Relaxed crystal structures

TaCo2As3 (Pn-3m), relaxed in r2SCAN+rVV10:
{"group": "Pn-3m", "origin": 2, "cell": {"a": 5.693}, "sites": [["Ta", "2a", 0.25, 0.25, 0.25], ["Co", "4b", 0, 0, 0], ["As", "6d", 0.25, 0.75, 0.75]]}

TaCo2As3 (P-6m2), relaxed in r2SCAN+rVV10:
{"group": "P-6m2", "cell": {"a": 3.494, "c": 8.341}, "sites": [["Ta", "1a", 0, 0, 0], ["Co", "2g", 0, 0, 0.35], ["As", "2h", "1/3", "2/3", 0.2012], ["As", "1f", "2/3", "1/3", 0.5]]}

TaCo2As3 (Cmcm), relaxed in r2SCAN+rVV10:
{"group": "Cmcm", "cell": {"a": 3.623, "b": 11.201, "c": 8.529}, "sites": [["Ta", "4c", 0, 0.7878, 0.25], ["Co", "4a", 0, 0, 0], ["Co", "4c", 0, 0.4862, 0.25], ["As", "8f", 0, 0.3559, 0.0295], ["As", "4c", 0, 0.1095, 0.25]]}

TaCo2As3 (Pnma), relaxed in r2SCAN+rVV10:
{"group": "Pnma", "cell": {"a": 6.398, "b": 3.507, "c": 15.632}, "sites": [["Ta", "4c", 0.3887, 0.25, 0.199], ["Co", "4c", 0.7593, 0.75, 0.1493], ["Co", "4c", 0.2549, 0.25, 0.0202], ["As", "4c", 0.9031, 0.25, 0.0671], ["As", "4c", 0.4528, 0.75, 0.0709], ["As", "4c", 0.0889, 0.75, 0.2092]]}

TaCoAs2 (Pnma), relaxed in r2SCAN+rVV10:
{"group": "Pnma", "cell": {"a": 5.973, "b": 3.51, "c": 11.713}, "sites": [["Ta", "4c", 0.1938, 0.25, 0.1427], ["Co", "4c", 0.4192, 0.25, 0.923], ["As", "4c", 0.1141, 0.25, 0.7787], ["As", "4c", 0.7966, 0.25, 0.0259]]}

TaCo2As3 (P-6m2), no spin, relaxed in r2SCAN+rVV10:
{"group": "P-6m2", "cell": {"a": 3.49, "c": 8.337}, "sites": [["Ta", "1a", 0, 0, 0], ["Co", "2g", 0, 0, 0.3502], ["As", "1d", "1/3", "2/3", 0.5], ["As", "2i", "2/3", "1/3", 0.2016]]}

TaCo2As3 (Pnma), relaxed in r2SCAN+rVV10:
{"group": "Pnma", "cell": {"a": 16.43, "b": 3.613, "c": 6.334}, "sites": [["Co", "4c", 0.0053, 0.25, 0.2379], ["Ta", "4c", 0.3401, 0.25, 0.226], ["Co", "4c", 0.6697, 0.25, 0.1677], ["As", "4c", 0.062, 0.25, 0.5859], ["As", "4c", 0.4197, 0.25, 0.5899], ["As", "4c", 0.7352, 0.25, 0.5554]]}

TaCo2As3 (Pmn21), relaxed in r2SCAN+rVV10:
{"group": "Pmn2_1", "cell": {"a": 3.437, "b": 51.52, "c": 5.9}, "sites": [["Ta", "2a", 0, 0.3331, -0.0033], ["Ta", "2a", 0, 0.4001, 0.0001], ["Ta", "2a", 0, 0.4667, 0], ["Ta", "2a", 0, 0.5333, 0.0001], ["Ta", "2a", 0, 0.5999, 0], ["Ta", "2a", 0, 0.6668, 0.0031], ["Co", "2a", 0, 0.0253, 0.9551], ["Co", "2a", 0, 0.0756, 0.0437], ["Co", "2a", 0, 0.1259, 0.9543], ["Co", "2a", 0, 0.1762, 0.0441], ["Co", "2a", 0, 0.2259, 0.9654], ["Co", "2a", 0, 0.2754, 0.014], ["Co", "2a", 0, 0.975, 0.0434], ["Co", "2a", 0, 0.9246, 0.9552], ["Co", "2a", 0, 0.8743, 0.0437], ["Co", "2a", 0, 0.8239, 0.9539], ["Co", "2a", 0, 0.774, 0.0394], ["Co", "2a", 0, 0.7244, 0.982], ["As", "2a", 0, 0.0046, 0.334], ["As", "2a", 0, 0.055, 0.6644], ["As", "2a", 0, 0.1054, 0.3341], ["As", "2a", 0, 0.1557, 0.665], ["As", "2a", 0, 0.2059, 0.333], ["As", "2a", 0, 0.2551, 0.6672], ["As", "2a", 0, 0.302, 0.333], ["As", "2a", 0, 0.3669, 0.3338], ["As", "2a", 0, 0.4334, 0.3343], ["As", "2a", 0, 0.5, 0.3343], ["As", "2a", 0, 0.5665, 0.3343], ["As", "2a", 0, 0.633, 0.3348], ["As", "2a", 0, 0.7, 0.3345], ["As", "2a", 0, 0.7508, 0.6629], ["As", "2a", 0, 0.803, 0.3365], ["As", "2a", 0, 0.8537, 0.6643], ["As", "2a", 0, 0.904, 0.334], ["As", "2a", 0, 0.9543, 0.6645]]}

TaCoAs2 (P63/mmc), relaxed in r2SCAN+rVV10:
{"group": "P6_3/mmc", "cell": {"a": 3.485, "c": 11.647}, "sites": [["Co", "2a", 0, 0, 0], ["Ta", "2b", 0, 0, 0.25], ["As", "4f", "1/3", "2/3", 0.1046]]}

TaCo2As3 (P63/mmc), relaxed in r2SCAN+rVV10:
{"group": "P6_3/mmc", "cell": {"a": 3.484, "c": 16.735}, "sites": [["Ta", "2a", 0, 0, 0], ["Co", "4e", 0, 0, 0.175], ["As", "2c", "1/3", "2/3", 0.25], ["As", "4f", "1/3", "2/3", 0.601]]}

TaCo2As3 (P-6), relaxed in r2SCAN+rVV10:
{"group": "P-6", "cell": {"a": 9.454, "c": 3.545}, "sites": [["Ta", "3j", 0.4348, 0.1983, 0], ["Co", "3j", 0.0513, 0.5658, 0], ["Co", "3k", 0.1592, 0.0077, 0.5], ["As", "1a", 0, 0, 0], ["As", "1c", "1/3", "2/3", 0], ["As", "1f", "2/3", "1/3", 0.5], ["As", "3k", 0.0224, 0.7169, 0.5], ["As", "3k", 0.0328, 0.4062, 0.5]]}

TaCo2As3 (P-6m2), relaxed in r2SCAN+rVV10:
{"group": "P-6m2", "cell": {"a": 3.538, "c": 8.407}, "sites": [["Ta", "1e", "2/3", "1/3", 0], ["Co", "2g", 0, 0, 0.351], ["As", "2h", "1/3", "2/3", 0.1964], ["As", "1f", "2/3", "1/3", 0.5]]}

TaCo2As3 (Pmn21), relaxed in r2SCAN+rVV10:
{"group": "Pmn2_1", "cell": {"a": 3.445, "b": 34.194, "c": 5.925}, "sites": [["Ta", "2a", 0, 0.0501, 0.0029], ["Ta", "2a", 0, 0.1507, 0.0059], ["Ta", "2a", 0, 0.8492, 1], ["Ta", "2a", 0, 0.95, 0.0031], ["Co", "2a", 0, 0.2371, 0.9866], ["Co", "2a", 0, 0.3118, 0.0411], ["Co", "2a", 0, 0.3866, 0.958], ["Co", "2a", 0, 0.4623, 0.0463], ["Co", "2a", 0, 0.538, 0.9585], ["Co", "2a", 0, 0.6136, 0.046], ["Co", "2a", 0, 0.6882, 0.9705], ["Co", "2a", 0, 0.7625, 0.016], ["As", "2a", 0, 0, 0.3371], ["As", "2a", 0, 0.0999, 0.3376], ["As", "2a", 0, 0.2006, 0.3374], ["As", "2a", 0, 0.2766, 0.6664], ["As", "2a", 0, 0.3551, 0.3395], ["As", "2a", 0, 0.4313, 0.6676], ["As", "2a", 0, 0.507, 0.337], ["As", "2a", 0, 0.5826, 0.6683], ["As", "2a", 0, 0.658, 0.3362], ["As", "2a", 0, 0.7317, 0.6705], ["As", "2a", 0, 0.8022, 0.3359], ["As", "2a", 0, 0.9, 0.3367]]}
